Relaxed crystal structures

TiCo8 (I4/mmm), relaxed in r2SCAN:
{"group": "I4/mmm", "cell": {"a": 7.552, "c": 3.552}, "sites": [["Ti", "2a", 0, 0, 0], ["Co", "8h", 0.3274, 0.3274, 0], ["Co", "8i", 0.3403, 0, 0]]}

Co4Pd5 (I4/mmm), relaxed in r2SCAN:
{"group": "I4/mmm", "cell": {"a": 8.054, "c": 3.705}, "sites": [["Pd", "2a", 0, 0, 0], ["Co", "8h", 0.3269, 0.3269, 0], ["Pd", "8i", 0.3251, 0, 0]]}

Co4Ni5 (I4/mmm), relaxed in r2SCAN:
{"group": "I4/mmm", "cell": {"a": 7.338, "c": 3.535}, "sites": [["Ni", "2a", 0, 0, 0], ["Co", "8h", 0.3319, 0.3319, 0], ["Ni", "8i", 0.3328, 0, 0]]}

Co4Zn5 (I4/mmm), relaxed in r2SCAN:
{"group": "I4/mmm", "cell": {"a": 8.405, "c": 3.163}, "sites": [["Zn", "2a", 0, 0, 0], ["Zn", "8h", 0.3319, 0.3319, 0], ["Co", "8i", 0.3399, 0, 0]]}

Co4PtZn4 (I4/mmm), relaxed in r2SCAN:
{"group": "I4/mmm", "cell": {"a": 8.752, "c": 2.963}, "sites": [["Pt", "2a", 0, 0, 0], ["Zn", "8h", 0.3303, 0.3303, 0], ["Co", "8i", 0.3445, 0, 0]]}

Co5Zn4 (I4/mmm), relaxed in r2SCAN:
{"group": "I4/mmm", "cell": {"a": 7.516, "c": 3.771}, "sites": [["Co", "2a", 0, 0, 0], ["Zn", "8h", 0.3327, 0.3327, 0], ["Co", "8i", 0.3375, 0, 0]]}

Co4Zn5 (I4/mmm), relaxed in r2SCAN:
{"group": "I4/mmm", "cell": {"a": 7.882, "c": 3.563}, "sites": [["Zn", "2a", 0, 0, 0], ["Co", "8h", 0.3327, 0.3327, 0], ["Zn", "8i", 0.3261, 0, 0]]}

Co4Ni4Zn (I4/mmm), relaxed in r2SCAN:
{"group": "I4/mmm", "cell": {"a": 7.499, "c": 3.492}, "sites": [["Zn", "2a", 0, 0, 0], ["Ni", "8h", 0.3291, 0.3291, 0], ["Co", "8i", 0.3406, 0, 0]]}

Co4Ni4Pd (I4/mmm), relaxed in r2SCAN:
{"group": "I4/mmm", "cell": {"a": 7.518, "c": 3.545}, "sites": [["Pd", "2a", 0, 0, 0], ["Ni", "8h", 0.3275, 0.3275, 0], ["Co", "8i", 0.3421, 0, 0]]}

Co4Ni4Pd (Cmcm), relaxed in r2SCAN:
{"group": "Cmcm", "cell": {"a": 7.545, "b": 13.131, "c": 4.048}, "sites": [["Pd", "4c", 0, 0.1093, 0.25], ["Ni", "4c", 0, 0.4462, 0.25], ["Ni", "4c", 0, 0.7767, 0.25], ["Ni", "8g", 0.319, 0.4449, 0.25], ["Co", "8g", 0.3407, 0.1137, 0.25], ["Co", "8g", 0.3322, 0.7818, 0.25]]}

Co4Ni4Pd (I4/mmm), relaxed in r2SCAN:
{"group": "I4/mmm", "cell": {"a": 2.528, "c": 31.489}, "sites": [["Pd", "2a", 0, 0, 0], ["Ni", "4e", 0, 0, 0.4388], ["Ni", "4e", 0, 0, 0.1149], ["Co", "4e", 0, 0, 0.331], ["Co", "4e", 0, 0, 0.2228]]}
